Relaxed structures from a DFT study of Ti substituting for Ni at the coincidence interface of NiAl(110) with O-terminated α-quartz SiO2(0001)

They can include metastable forms and reference structures, such as a clean host or a free molecule. Learned potentials proposed many of the starting structures, and made any amorphous part.

A periodic cell (Al92Ni91O96Si40Ti), relaxed in r2SCAN with the first 54 atoms held:
320
Lattice="8.5906 0 0 0 20.2483 0 -0.2055 -1.1179 22.9978" pbc="T T T"
Al 0.323 1.729 0.011
Al 5.979 9.548 0.025
Al 0.394 13.598 -0.001
Ni 4.376 11.595 0.145
Ni 4.623 15.631 0.084
Ni 7.573 15.771 0.084
Al 6.074 5.73 0.183
Ni 1.766 19.882 0.2
Ni 4.412 19.917 0.238
Ni 7.407 20.069 0.189
Ni 7.306 3.6 0.286
Ni 2.131 4.267 0.263
Ni 1.568 7.398 0.301
Ni 7.726 11.599 0.334
Ni 4.506 3.777 0.377
Ni 7.671 7.635 0.387
Ni 3.167 9.546 0.438
Ni 1.755 11.624 0.533
O 2.204 10.683 20.132
Si 1.721 12.199 20.113
Si 6.151 -0.818 20.418
Si 1.805 7.101 20.401
Si 5.924 9.851 20.381
Si 6.051 14.707 20.443
Si 1.688 17.089 20.406
Si 5.831 4.633 20.533
Si 1.35 2.234 20.606
O 5.475 0.411 21.19
O 1.165 8.38 21.202
O 6.087 8.532 21.294
O 2.344 15.921 21.348
O 1.01 3.581 21.419
O 5.422 11.062 21.354
O 6.557 13.489 21.383
O 5.229 15.69 21.448
O 6.41 18.176 21.432
O 2.326 6.003 21.451
Al 2.36 9.73 21.535
O 0.728 17.831 21.503
O 6.87 3.853 21.569
O 1.46 12.817 21.64
O 1.416 0.973 21.668
O 4.889 5.296 21.715
Al -0.101 4.444 22.546
Al 3.287 5 22.596
Al 5.874 12.322 22.563
Al 5.809 16.915 22.613
Al 5.644 0.659 22.918
Al 0.334 8.46 22.94
Al 3.006 16.685 22.894
Al 0.069 16.781 22.876
Al 2.833 0.674 22.972
Al 2.891 12.56 22.989
Ni 1.487 14.754 22.977
Ni 4.697 13.735 1.828
Ni 4.661 17.796 1.839
Ni 7.378 17.815 1.776
Ni 7.426 13.743 1.912
Al 3.175 15.75 1.943
Ni 1.738 17.774 1.902
Ni 7.426 1.648 2.004
Al 0.363 3.656 2.037
Al 3.201 7.736 2.047
Ni 7.483 9.664 2.045
Al 0.33 15.74 1.968
Al 6.057 15.765 1.976
Al 0.271 19.825 2.045
Ni 1.723 1.561 2.064
Ni 4.57 1.611 2.072
Ni 4.497 5.674 2.064
Ni 7.56 5.654 2.065
Al 6.009 7.649 2.074
Al 6.05 11.716 2.059
Ni 1.758 13.711 2.094
Al 3.126 19.818 2.123
Al 6.004 19.866 2.06
Al 6.009 3.662 2.203
Ni 1.773 5.702 2.183
Ni 4.727 9.713 2.177
Al 3.27 11.693 2.243
Al 3.119 3.595 2.252
Al 0.376 7.699 2.261
Ni 1.689 9.724 2.302
Al 0.281 11.725 2.312
Al 0.277 17.775 3.923
Al 3.186 17.777 3.944
Al 6.036 13.761 4.041
Ni 1.754 15.752 3.956
Ni 4.623 15.78 3.983
Ni 7.457 15.765 3.998
Al 6.04 17.795 3.964
Al 0.284 1.601 4.088
Al 3.145 1.587 4.133
Al 6.045 1.6 4.105
Ni 7.496 3.63 4.13
Al 6.037 5.64 4.102
Al 0.323 5.651 4.142
Ni 4.615 7.661 4.064
Ni 7.441 7.653 4.088
Al 6.073 9.696 4.137
Al 0.297 13.76 4.104
Al 3.221 13.755 4.076
Ni 1.69 19.816 4.074
Ni 4.604 19.808 4.062
Ni 7.463 19.813 4.061
Ni 1.687 3.621 4.179
Ni 4.604 3.612 4.167
Al 3.178 5.646 4.164
Ni 1.809 7.688 4.155
Al 0.284 9.704 4.196
Al 3.219 9.703 4.176
Ni 1.774 11.724 4.219
Ni 4.673 11.728 4.194
Ni 7.422 11.753 4.211
Ni 1.727 17.811 5.896
Al 0.359 15.759 6.04
Al 3.14 15.765 6.035
Al 6.037 15.772 6.047
Ni 4.577 17.805 6.003
Ni 7.492 17.775 5.985
Ni 4.62 1.614 6.123
Ni 7.485 5.66 6.131
Al 0.321 7.687 6.132
Al 3.205 7.673 6.139
Al 6.026 7.655 6.106
Ni 1.767 13.716 6.148
Al 0.298 19.821 6.111
Al 3.146 19.832 6.079
Al 6.04 19.817 6.079
Ni 1.686 1.601 6.173
Ni 7.488 1.594 6.17
Al 0.303 3.638 6.22
Al 3.142 3.624 6.164
Al 6.077 3.614 6.197
Ni 4.633 5.613 6.161
Ni 1.741 5.68 6.167
Ni 1.75 9.725 6.17
Ni 4.652 9.701 6.173
Ni 7.452 9.691 6.155
Al 0.288 11.734 6.219
Al 3.217 11.733 6.187
Al 6.058 11.753 6.236
Ni 4.623 13.758 6.155
Ni 7.461 13.765 6.158
Ni 4.495 15.803 8.028
Ni 7.592 15.776 8.023
Al 0.36 17.786 7.956
Al 3.087 17.801 7.963
Al 6.041 17.772 7.97
Al 3.169 1.586 8.082
Al 6.045 1.553 8.132
Al 6.12 5.62 8.143
Ni 1.806 7.709 8.133
Ni 4.612 7.66 8.13
Ni 7.412 7.676 8.062
Al 0.283 9.703 8.131
Al 3.209 9.702 8.113
Al 0.354 13.738 8.138
Ni 4.563 19.79 8.059
Ni 7.471 19.806 8.135
Al 0.298 1.576 8.229
Ni 4.54 3.615 8.167
Al 0.331 5.719 8.168
Al 3.192 5.655 8.152
Al 6.066 9.72 8.158
Ni 4.629 11.732 8.242
Ni 1.794 11.754 8.198
Al 3.217 13.746 8.189
Al 5.971 13.84 8.241
Ni 1.737 19.837 8.216
Ni 1.747 3.628 8.275
Ni 1.778 15.718 8.289
Ni 7.616 3.656 8.37
Ni 7.393 11.776 8.374
Ni 6.086 15.844 9.847
Ni 4.553 17.741 9.764
Ni 7.488 17.83 9.798
Ni 7.517 13.83 9.941
Ni 1.894 1.505 10.044
Ni 4.569 1.549 9.985
Ni 1.795 5.616 10.01
Ni 4.723 5.713 10.003
Ni 0.253 7.592 10.031
Ni 7.526 9.608 10.042
Ni 4.616 9.704 9.983
Ni 1.74 9.791 9.95
Ni 1.676 17.817 9.964
Ni 7.345 1.593 10.113
Al 5.953 3.563 10.101
Ni 1.768 13.67 10.081
Al 5.997 7.784 10.176
Ni 5.928 19.709 10.186
Al 0.297 11.743 10.349
Al 3.242 11.674 10.328
Al 0.249 15.869 10.325
Al 0.137 -0.387 10.352
Al 3.119 7.692 10.408
Al 3.285 15.809 10.355
Al 0.477 3.354 10.524
Al 3.252 3.627 10.477
Al 3.318 19.708 10.471
Ti 7.669 5.704 10.63
Al 6.043 11.722 10.594
O 4.549 12.365 11.621
O 3.145 14.555 11.666
Al 6.011 17.514 11.662
O 7.579 11.5 11.774
Al 1.034 8.675 11.897
O 0.37 4.487 12.015
O 0.187 15.34 12.029
Al 5.541 0.894 12.089
Al 1.354 18.371 12.193
O 0.325 -0.41 12.343
O 3.551 4.115 12.263
Al 5.171 5.409 12.329
O 2.681 8.054 12.307
O 6.99 5.814 12.524
O 2.926 19.196 12.532
O 7.09 1.451 12.689
Si 3.925 13.517 12.661
O 4.626 17.164 12.701
O 7.243 17.391 12.892
O 4.427 1.704 13.154
O 4.805 6.842 13.174
O 0.379 9.591 13.171
Si 8.059 10.898 13.25
Si 8.203 16.183 13.244
Si 8.3 5.253 13.304
Si 8.273 0.668 13.407
Si 4.035 18.426 13.441
Si 3.97 3.157 13.509
O 5.113 14.27 13.491
Si 3.711 7.886 13.574
O 2.926 12.721 13.703
O 0.993 17.233 13.687
O 5.248 19.512 13.735
O 0.768 1.741 13.948
O 5.249 4.182 13.923
O 0.594 6.465 13.935
O 0.337 12.089 13.934
O 4.377 9.302 14.005
O 6.712 10.515 14.025
O 7.545 15.191 14.352
O 7.767 4.379 14.564
O 7.662 -0.161 14.683
O 2.908 3.09 14.718
Si 1.751 12.206 14.727
O 2.928 7.275 14.843
Si 6.076 14.585 14.773
O 3.296 17.941 14.804
Si 5.66 9.688 14.91
Si 6.166 -0.6 15.102
Si 1.824 17.381 15.137
Si 1.71 2.108 15.208
Si 6.281 4.355 15.211
Si 1.424 6.942 15.273
O 2.01 10.769 15.455
O 6.241 13.18 15.548
O 6.282 8.339 15.575
O 1.742 15.903 15.691
O 2.193 0.691 15.811
O 5.433 15.675 15.793
O 6.145 18.234 15.838
O 0.882 8.322 15.926
O 1.585 13.3 15.903
O 5.455 0.525 16.006
O 5.896 5.721 15.957
O 6.114 3.077 16.139
O 5.249 10.716 16.079
O 1.15 18.47 16.1
O 1.462 5.69 16.287
O 0.987 2.988 16.358
Si 1.525 9.683 16.576
Si 6.06 7.175 16.673
Si 5.705 12.144 16.673
Si 1.586 14.673 16.724
Si 5.748 16.953 16.742
Si 1.698 -0.439 16.856
Si 5.64 1.786 16.984
Si 1.243 4.362 17.178
O 4.369 12.701 17.374
O 2.822 9.281 17.451
O 0.355 10.315 17.498
O 0.193 14.798 17.533
O 7.377 7.052 17.613
O 4.754 7.492 17.564
O 4.397 17.231 17.595
O 0.447 0.114 17.684
O 4.223 2.139 17.674
O 6.895 11.969 17.734
O 2.865 14.794 17.697
O 7.039 16.731 17.69
O 2.974 -0.799 17.76
O -0.135 4.615 18.002
O 6.758 1.444 18.073
O 2.572 4.183 18.111
Si 3.863 8.539 18.431
Si 8.038 11.168 18.53
Si 3.834 13.758 18.458
Si 8.137 15.902 18.531
Si 3.868 18.398 18.596
Si 7.938 5.992 18.696
Si 8.039 0.763 18.76
Si 3.612 3.131 18.791
O 0.8 16.76 19.089
O 4.824 9.585 19.197
O 5.114 14.425 19.16
O 5.209 19.071 19.153
O 0.364 12.305 19.25
O 0.636 6.575 19.44
O 0.203 1.962 19.525
O 4.875 3.849 19.511
O 3.047 7.676 19.542
O 7.332 10.223 19.638
O 2.936 13.094 19.595
O 6.72 5.674 19.705
O 7.591 -0.39 19.787
O 7.421 15.315 19.841
O 2.963 17.907 19.833
O 2.796 2.288 19.892

A periodic cell (Al92Ni91O96Si40Ti), relaxed in r2SCAN with the first 54 atoms held:
320
Lattice="8.5906 0 0 0 20.2483 0 -0.2055 -1.1179 22.9978" pbc="T T T"
Al 0.323 1.729 0.011
Al 5.979 9.548 0.025
Al 0.394 13.598 -0.001
Ni 4.376 11.595 0.145
Ni 4.623 15.631 0.084
Ni 7.573 15.771 0.084
Al 6.074 5.73 0.183
Ni 1.766 19.882 0.2
Ni 4.412 19.917 0.238
Ni 7.407 20.069 0.189
Ni 7.306 3.6 0.286
Ni 2.131 4.267 0.263
Ni 1.568 7.398 0.301
Ni 7.726 11.599 0.334
Ni 4.506 3.777 0.377
Ni 7.671 7.635 0.387
Ni 3.167 9.546 0.438
Ni 1.755 11.624 0.533
O 2.204 10.683 20.132
Si 1.721 12.199 20.113
Si 6.151 -0.818 20.418
Si 1.805 7.101 20.401
Si 5.924 9.851 20.381
Si 6.051 14.707 20.443
Si 1.688 17.089 20.406
Si 5.831 4.633 20.533
Si 1.35 2.234 20.606
O 5.475 0.411 21.19
O 1.165 8.38 21.202
O 6.087 8.532 21.294
O 2.344 15.921 21.348
O 1.01 3.581 21.419
O 5.422 11.062 21.354
O 6.557 13.489 21.383
O 5.229 15.69 21.448
O 6.41 18.176 21.432
O 2.326 6.003 21.451
Al 2.36 9.73 21.535
O 0.728 17.831 21.503
O 6.87 3.853 21.569
O 1.46 12.817 21.64
O 1.416 0.973 21.668
O 4.889 5.296 21.715
Al -0.101 4.444 22.546
Al 3.287 5 22.596
Al 5.874 12.322 22.563
Al 5.809 16.915 22.613
Al 5.644 0.659 22.918
Al 0.334 8.46 22.94
Al 3.006 16.685 22.894
Al 0.069 16.781 22.876
Al 2.833 0.674 22.972
Al 2.891 12.56 22.989
Ni 1.487 14.754 22.977
Ni 4.697 13.747 1.824
Ni 4.654 17.802 1.849
Ni 7.376 17.823 1.787
Ni 7.422 13.75 1.919
Ni 1.732 17.778 1.924
Ni 1.723 1.572 2.047
Ni 7.42 1.66 1.994
Al 0.363 3.67 2.02
Al 0.32 15.755 1.991
Al 3.175 15.763 1.96
Al 6.054 15.778 1.996
Al 0.271 19.826 2.046
Ni 4.561 1.619 2.057
Ni 4.497 5.683 2.07
Ni 7.556 5.666 2.065
Al 3.196 7.748 2.061
Al 6.007 7.664 2.086
Ni 7.479 9.681 2.057
Al 6.042 11.726 2.058
Ni 1.754 13.728 2.094
Al 3.119 19.818 2.121
Al 5.999 19.872 2.054
Al 3.115 3.611 2.241
Al 6 3.679 2.195
Ni 1.76 5.715 2.179
Ni 4.718 9.726 2.188
Al 3.266 11.713 2.246
Al 0.37 7.721 2.266
Ni 1.691 9.742 2.312
Al 0.284 11.744 2.315
Al 6.017 13.786 4.046
Ni 1.753 15.777 3.992
Ni 4.617 15.813 4.027
Ni 7.436 15.792 4.048
Al 0.271 17.792 3.975
Al 3.172 17.799 3.985
Al 6.031 17.822 3.985
Ni 4.592 19.836 4.048
Ni 7.452 19.84 4.047
Al 0.28 1.619 4.054
Al 3.137 1.609 4.108
Al 6.027 1.629 4.079
Ni 7.497 3.646 4.092
Al 0.313 5.679 4.141
Al 6.036 5.67 4.103
Ni 4.608 7.683 4.09
Ni 7.442 7.681 4.114
Al 0.287 13.791 4.115
Al 3.222 13.786 4.082
Ni 1.686 19.824 4.08
Ni 1.679 3.648 4.153
Ni 4.584 3.65 4.151
Al 3.157 5.683 4.159
Ni 1.79 7.719 4.173
Al 0.282 9.738 4.21
Al 3.209 9.729 4.196
Al 6.063 9.717 4.158
Ni 4.659 11.738 4.198
Ni 1.779 11.759 4.228
Ni 7.405 11.775 4.189
Ni 1.733 17.827 6
Ni 7.438 17.819 6.049
Ni 4.58 17.869 6.046
Ni 1.674 1.629 6.109
Ni 7.482 1.644 6.108
Ni 4.594 1.693 6.086
Al 3.11 3.676 6.141
Al 6.066 3.674 6.144
Ni 4.603 5.666 6.145
Ni 7.49 5.701 6.146
Al 6.029 7.705 6.135
Ni 1.787 13.793 6.135
Ni 7.408 13.81 6.144
Al 0.308 15.812 6.079
Al 3.179 15.818 6.098
Al 6.004 15.827 6.118
Al 0.277 19.843 6.085
Al 3.14 19.87 6.077
Al 6.027 19.874 6.054
Al 0.306 3.686 6.18
Ni 1.711 5.729 6.181
Al 0.305 7.737 6.164
Al 3.194 7.722 6.155
Ni 4.629 9.737 6.216
Ni 7.461 9.748 6.178
Ni 1.737 9.774 6.212
Al 0.287 11.784 6.205
Al 3.201 11.775 6.209
Al 6.045 11.783 6.229
Ni 4.612 13.794 6.167
Ni 4.591 -0.325 8.024
Al 3.118 1.66 8.043
Al 0.311 13.836 8.046
Al 0.303 17.832 8.019
Ni 7.459 -0.366 8.085
Al 6.047 1.637 8.07
Al 0.295 1.657 8.148
Ni 4.535 3.689 8.1
Al 3.156 5.712 8.142
Al 6.078 5.702 8.103
Ni 1.792 7.753 8.133
Ni 7.432 7.752 8.139
Al 3.158 17.868 8.072
Al 5.947 17.89 8.087
Ni 1.682 -0.372 8.153
Ni 7.549 3.702 8.214
Al 0.279 5.766 8.226
Ni 4.6 7.726 8.158
Al 0.29 9.748 8.21
Al 3.178 9.751 8.183
Al 6.064 9.763 8.171
Ni 4.623 11.746 8.25
Ni 1.751 11.799 8.22
Al 3.218 13.794 8.223
Ni 1.778 15.814 8.166
Ni 7.415 15.851 8.215
Ni 1.716 3.717 8.272
Ni 7.446 11.807 8.308
Al 5.963 13.825 8.265
Ni 4.588 15.831 8.283
Ni 4.561 1.718 9.892
Ni 7.574 13.802 9.946
Ni 7.398 17.914 9.885
Ni 1.789 1.686 10
Ni 7.412 1.759 10.013
Al 5.976 3.695 10.033
Ni 1.764 5.727 10.028
Ni 4.663 5.772 9.962
Ni 4.658 9.736 10.021
Ni 1.601 13.762 9.982
Ni 1.668 17.913 9.994
Al 3.258 -0.345 10.13
Ni 7.399 5.675 10.148
Ni 0.32 7.704 10.057
Ni 7.425 9.685 10.106
Ni 1.742 9.765 10.057
Ni 4.52 17.718 10.05
Ni 5.949 -0.345 10.157
Al 6.072 7.738 10.226
Al 0.335 15.926 10.238
Al 0.114 -0.267 10.339
Al 3.216 11.721 10.316
Al 3.07 15.794 10.34
Al 3.145 7.741 10.42
Al 0.322 11.76 10.357
Ti 6.179 15.819 10.394
Al 3.24 3.754 10.477
Al 6.015 11.862 10.536
Al 0.385 3.66 10.607
O 4.502 12.444 11.61
O 7.62 11.264 11.686
O 3.195 14.718 11.797
O 7.914 15.61 11.781
Al 5.655 1.201 11.919
Al 6.211 18.439 11.954
Al 0.939 8.02 12.215
O 4.71 17.428 12.226
Al 1.312 18.441 12.195
O 0.221 -0.372 12.33
O 0.645 4.193 12.324
O 3.633 4.161 12.261
Al 5.269 5.407 12.284
O 7.076 5.607 12.31
O 2.765 7.975 12.299
Si 3.915 13.574 12.691
O 7.124 1.61 12.771
O 2.709 19.107 12.974
O 4.466 1.725 13.079
O 0.448 9.404 13.111
Si 8.347 5.188 13.194
O 4.982 6.854 13.166
Si 8.141 10.712 13.173
Si 7.981 16.323 13.244
O 7.135 17.656 13.224
Si 8.245 0.712 13.444
Si 3.971 18.253 13.414
Si 4.021 3.174 13.498
Si 3.823 7.84 13.548
O 5.14 14.302 13.504
O 0.939 17.035 13.546
O 0.634 6.604 13.703
O 2.945 12.76 13.74
O 0.409 11.95 13.797
O 5.186 19.297 13.821
O 5.306 4.179 13.932
O 0.832 1.658 13.992
O 4.421 9.277 13.994
O 6.807 10.412 14.011
O 7.531 15.204 14.32
O 7.796 4.597 14.616
O 3.414 17.292 14.61
O 7.586 -0.147 14.677
O 2.965 3.079 14.71
Si 1.748 12.161 14.691
O 2.985 7.199 14.775
Si 6.091 14.576 14.8
Si 5.712 9.65 14.896
Si 1.838 17.204 14.987
Si 6.112 -0.622 15.143
Si 1.773 2.099 15.212
Si 6.314 4.393 15.225
Si 1.457 6.938 15.17
O 2.036 10.745 15.442
O 6.267 13.165 15.549
O 6.295 8.303 15.588
O 1.507 15.86 15.742
O 5.487 15.67 15.828
O 1.345 18.503 15.793
O 5.388 0.569 15.945
O 2.294 0.738 15.89
O 0.934 8.302 15.859
O 1.466 13.24 15.861
O 5.828 5.697 16.028
O 5.287 10.704 16.034
O 6.125 18.288 16.014
O 6.21 3.081 16.127
O 1.417 5.654 16.13
O 0.995 2.985 16.32
Si 1.545 9.659 16.557
Si 6.055 7.156 16.701
Si 5.734 12.115 16.665
Si 1.524 14.588 16.725
Si 1.767 -0.502 16.77
Si 5.787 16.927 16.811
Si 5.685 1.792 16.949
Si 1.254 4.368 17.109
O 2.832 9.262 17.442
O 4.401 12.653 17.384
O 0.367 10.266 17.486
O 0.49 -0.06 17.649
O 7.389 7.049 17.617
O 4.764 7.497 17.598
O 0.197 14.666 17.642
O 2.88 14.722 17.59
O 4.294 2.166 17.684
O 6.925 11.931 17.714
O 7.122 16.685 17.682
O 4.454 17.112 17.712
O 3.017 19.308 17.671
O 6.837 1.357 17.972
O 2.601 4.207 18.026
O -0.099 4.63 17.968
Si 3.866 8.544 18.446
Si 3.844 13.737 18.432
Si 8.056 11.128 18.523
Si 8.172 15.847 18.561
Si 3.89 18.342 18.613
Si 8.098 0.679 18.704
Si 7.956 5.983 18.689
Si 3.62 3.159 18.761
O 0.84 16.719 19.079
O 4.818 9.606 19.199
O 0.364 12.271 19.249
O 5.115 14.415 19.153
O 5.204 19.074 19.157
O 0.653 6.574 19.426
O 0.259 1.886 19.475
O 4.865 3.888 19.5
O 3.052 7.689 19.559
O 7.336 10.196 19.63
O 2.916 13.108 19.568
O 6.749 5.654 19.706
O 7.594 -0.416 19.771
O 2.79 2.34 19.872
O 7.424 15.334 19.879
O 2.956 17.93 19.857

A periodic cell (Al92Ni91O96Si40Ti), relaxed in r2SCAN with the first 54 atoms held:
320
Lattice="8.5906 0 0 0 20.2483 0 -0.2055 -1.1179 22.9978" pbc="T T T"
Al 0.323 1.729 0.011
Al 5.979 9.548 0.025
Al 0.394 13.598 -0.001
Ni 4.376 11.595 0.145
Ni 4.623 15.631 0.084
Ni 7.573 15.771 0.084
Al 6.074 5.73 0.183
Ni 1.766 19.882 0.2
Ni 4.412 19.917 0.238
Ni 7.407 20.069 0.189
Ni 7.306 3.6 0.286
Ni 2.131 4.267 0.263
Ni 1.568 7.398 0.301
Ni 7.726 11.599 0.334
Ni 4.506 3.777 0.377
Ni 7.671 7.635 0.387
Ni 3.167 9.546 0.438
Ni 1.755 11.624 0.533
O 2.204 10.683 20.132
Si 1.721 12.199 20.113
Si 6.151 -0.818 20.418
Si 1.805 7.101 20.401
Si 5.924 9.851 20.381
Si 6.051 14.707 20.443
Si 1.688 17.089 20.406
Si 5.831 4.633 20.533
Si 1.35 2.234 20.606
O 5.475 0.411 21.19
O 1.165 8.38 21.202
O 6.087 8.532 21.294
O 2.344 15.921 21.348
O 1.01 3.581 21.419
O 5.422 11.062 21.354
O 6.557 13.489 21.383
O 5.229 15.69 21.448
O 6.41 18.176 21.432
O 2.326 6.003 21.451
Al 2.36 9.73 21.535
O 0.728 17.831 21.503
O 6.87 3.853 21.569
O 1.46 12.817 21.64
O 1.416 0.973 21.668
O 4.889 5.296 21.715
Al -0.101 4.444 22.546
Al 3.287 5 22.596
Al 5.874 12.322 22.563
Al 5.809 16.915 22.613
Al 5.644 0.659 22.918
Al 0.334 8.46 22.94
Al 3.006 16.685 22.894
Al 0.069 16.781 22.876
Al 2.833 0.674 22.972
Al 2.891 12.56 22.989
Ni 1.487 14.754 22.977
Ni 4.695 13.727 1.814
Ni 7.378 17.805 1.786
Ni 7.423 13.732 1.903
Al 3.168 15.745 1.941
Ni 1.734 17.768 1.921
Ni 4.653 17.784 1.852
Ni 7.426 1.64 2.011
Al 0.364 3.644 2.032
Al 6.041 11.701 2.046
Al 0.328 15.734 1.97
Al 6.054 15.758 1.972
Ni 1.72 1.549 2.064
Ni 4.567 1.594 2.08
Ni 7.556 5.639 2.065
Ni 4.501 5.661 2.072
Al 6.011 7.638 2.085
Al 3.201 7.723 2.052
Ni 7.48 9.656 2.056
Ni 1.756 13.699 2.086
Al 0.266 19.808 2.063
Al 3.125 19.799 2.139
Al 6.004 19.849 2.076
Al 3.118 3.578 2.249
Al 6.002 3.644 2.2
Ni 1.769 5.691 2.185
Ni 4.725 9.695 2.184
Al 3.27 11.673 2.236
Al 0.37 7.682 2.267
Ni 1.685 9.706 2.302
Al 0.284 11.706 2.307
Al 6.017 13.737 4.008
Ni 1.749 15.728 3.962
Ni 7.449 15.74 3.988
Ni 4.61 15.764 3.969
Al 0.275 17.751 3.967
Al 3.17 17.758 3.989
Al 6.033 17.773 3.99
Al 0.279 1.566 4.099
Al 3.141 1.555 4.141
Al 6.04 1.569 4.113
Ni 7.497 3.599 4.106
Al 0.32 5.622 4.143
Al 6.036 5.612 4.107
Ni 4.611 7.628 4.083
Ni 7.441 7.622 4.108
Al 0.292 13.734 4.086
Al 3.22 13.732 4.054
Ni 1.681 19.782 4.11
Ni 4.601 19.778 4.098
Ni 7.458 19.78 4.103
Ni 1.682 3.59 4.171
Ni 4.594 3.59 4.161
Al 3.164 5.621 4.165
Ni 1.798 7.668 4.171
Al 0.279 9.678 4.202
Al 3.217 9.669 4.18
Al 6.067 9.66 4.153
Ni 1.786 11.697 4.208
Ni 4.662 11.688 4.186
Ni 7.4 11.725 4.175
Al 0.329 15.727 6.03
Al 3.143 15.734 6.033
Al 6.024 15.748 6.026
Ni 7.475 17.741 6.04
Ni 1.714 17.756 6.002
Ni 4.618 1.585 6.129
Ni 7.494 5.609 6.137
Al 6.036 7.611 6.13
Ni 1.779 13.682 6.111
Ni 4.619 13.712 6.112
Ni 7.418 13.717 6.087
Ni 4.567 17.777 6.064
Al 3.137 19.784 6.114
Al 6.033 19.776 6.125
Ni 1.679 1.548 6.173
Ni 7.481 1.553 6.182
Al 0.305 3.592 6.213
Al 3.126 3.577 6.162
Al 6.073 3.573 6.175
Ni 1.717 5.627 6.183
Ni 4.611 5.57 6.151
Al 0.31 7.642 6.155
Al 3.2 7.627 6.15
Ni 4.637 9.637 6.198
Ni 1.749 9.673 6.189
Ni 7.46 9.661 6.176
Al 0.282 11.681 6.17
Al 3.218 11.678 6.182
Al 6.047 11.692 6.21
Al 0.288 19.768 6.16
Al 0.292 13.686 8.011
Ni 7.523 15.72 7.997
Ni 4.532 15.753 7.994
Al 3.16 1.535 8.088
Ni 4.543 3.575 8.137
Al 3.165 5.608 8.144
Al 6.088 5.587 8.105
Ni 1.794 7.646 8.124
Ni 7.443 7.627 8.129
Ni 1.755 11.653 8.135
Al 3.233 13.68 8.149
Al 0.251 17.728 8.086
Al 3.095 17.741 8.083
Al 6.017 17.733 8.062
Ni 4.542 19.738 8.107
Al 6.036 1.502 8.153
Al 0.303 1.551 8.236
Al 0.289 5.649 8.233
Ni 4.607 7.622 8.151
Al 0.291 9.638 8.183
Al 3.191 9.646 8.17
Al 6.067 9.648 8.159
Ni 4.643 11.653 8.238
Al 5.968 13.758 8.183
Ni 1.72 15.686 8.19
Ni 7.478 19.744 8.212
Ni 1.728 19.772 8.245
Ni 1.739 3.596 8.3
Ni 7.557 3.568 8.275
Ni 7.422 11.698 8.297
Ni 1.673 13.583 9.871
Ni 7.517 13.731 9.883
Ni 6.089 15.695 9.913
Ni 4.537 1.583 9.999
Ni 1.786 5.639 10.03
Ni 4.676 5.677 9.965
Ni 1.731 9.693 10.028
Ni 4.667 9.667 10.012
Ni 4.578 17.609 9.951
Ni 1.577 17.705 10.01
Ni 1.887 1.58 10.055
Ni 7.375 1.602 10.13
Al 5.976 3.574 10.074
Ni 7.39 5.586 10.143
Ni 0.334 7.621 10.055
Ni 7.442 9.584 10.08
Ni 5.958 19.721 10.139
Al 6.072 7.657 10.212
Al 3.228 15.61 10.194
Al 0.272 -0.321 10.309
Al 0.301 11.7 10.312
Al 3.22 11.662 10.286
Al 3.156 7.662 10.399
Al 0.393 15.557 10.42
Al 3.354 19.667 10.44
Al 3.257 3.674 10.509
Al 6.058 11.741 10.538
Al 0.403 3.568 10.6
Ti 7.077 17.656 10.604
O 7.66 11.297 11.712
O 4.641 12.347 11.675
O 3.676 14.815 11.83
Al 5.556 0.908 12.07
Al 5.305 15.962 12.095
Al 0.98 8.064 12.185
O 0.487 15.255 12.205
Al 1.4 18.388 12.178
O 0.367 -0.405 12.341
O 3.648 4.14 12.279
O 0.658 4.197 12.297
Al 5.286 5.394 12.282
O 7.094 5.613 12.296
O 2.809 7.977 12.275
O 3.02 19.141 12.423
O 7.061 16.979 12.534
O 7.123 1.45 12.652
Si 4.113 13.506 12.701
O 0.523 9.445 13.108
O 4.476 1.716 13.168
Si 8.377 5.209 13.171
O 4.997 6.832 13.181
Si 8.224 10.76 13.18
Si 8.281 16.152 13.225
O 4.487 16.991 13.195
Si 8.299 0.679 13.392
O 5.408 14.391 13.431
Si 4.037 3.177 13.529
Si 3.867 7.865 13.526
Si 4.029 18.456 13.505
O 0.664 6.629 13.683
O 0.828 17.391 13.729
O 5.271 19.512 13.717
O 0.534 12 13.758
O 3.113 12.825 13.791
O 0.8 1.726 13.945
O 5.326 4.183 13.947
O 4.513 9.302 13.929
O 6.917 10.464 14.073
O 7.663 15.305 14.472
O 7.825 4.619 14.597
O 7.673 -0.169 14.651
O 2.959 3.087 14.724
Si 1.836 12.245 14.692
O 3.006 7.287 14.77
O 3.102 18.27 14.838
Si 5.768 9.685 14.88
Si 6.234 14.629 14.876
Si 6.173 -0.57 15.09
Si 1.478 6.995 15.148
Si 1.741 2.122 15.193
Si 6.35 4.416 15.224
Si 1.721 17.518 15.174
O 2.08 10.844 15.489
O 6.299 13.177 15.536
O 6.315 8.334 15.593
O 1.788 16.006 15.651
O 2.191 0.708 15.832
O 0.948 8.366 15.831
O 1.525 13.392 15.785
O 6.134 18.249 15.814
O 5.497 15.666 15.867
O 5.488 0.567 15.994
O 5.869 5.719 16.032
O 5.286 10.739 16.003
O 6.256 3.095 16.12
O 1.439 5.709 16.109
O 1.028 18.506 16.226
O 0.997 3.024 16.311
Si 1.556 9.713 16.553
Si 6.063 7.186 16.701
Si 5.729 12.138 16.66
Si 1.585 14.743 16.651
Si 5.756 17 16.77
Si 1.666 -0.387 16.898
Si 5.67 1.846 16.962
Si 1.253 4.419 17.084
O 4.391 12.718 17.337
O 2.827 9.292 17.449
O 0.358 10.307 17.468
O 0.185 14.875 17.456
O 4.236 2.246 17.593
O 7.382 7.103 17.642
O 4.751 7.515 17.573
O 2.863 14.786 17.633
O 4.376 17.272 17.571
O 0.44 0.234 17.708
O 6.902 11.954 17.729
O 7.035 16.809 17.734
O 2.943 -0.764 17.796
O -0.116 4.676 17.917
O 2.579 4.268 18.033
O 6.705 1.468 18.118
Si 3.86 8.553 18.44
Si 3.829 13.765 18.428
Si 8.048 11.149 18.523
Si 8.136 15.927 18.52
Si 3.852 18.424 18.601
Si 3.592 3.194 18.734
Si 7.946 6.006 18.684
Si 8.003 0.807 18.793
O 0.807 16.756 19.09
O 4.82 9.604 19.197
O 0.365 12.293 19.241
O 5.095 14.43 19.16
O 5.204 19.074 19.154
O 0.644 6.569 19.439
O 4.84 3.877 19.515
O 3.045 7.688 19.545
O 2.917 13.094 19.549
O 0.134 1.995 19.592
O 7.334 10.207 19.625
O 6.734 5.646 19.685
O 7.586 -0.395 19.777
O 2.745 2.317 19.794
O 7.421 15.288 19.805
O 2.964 17.904 19.835
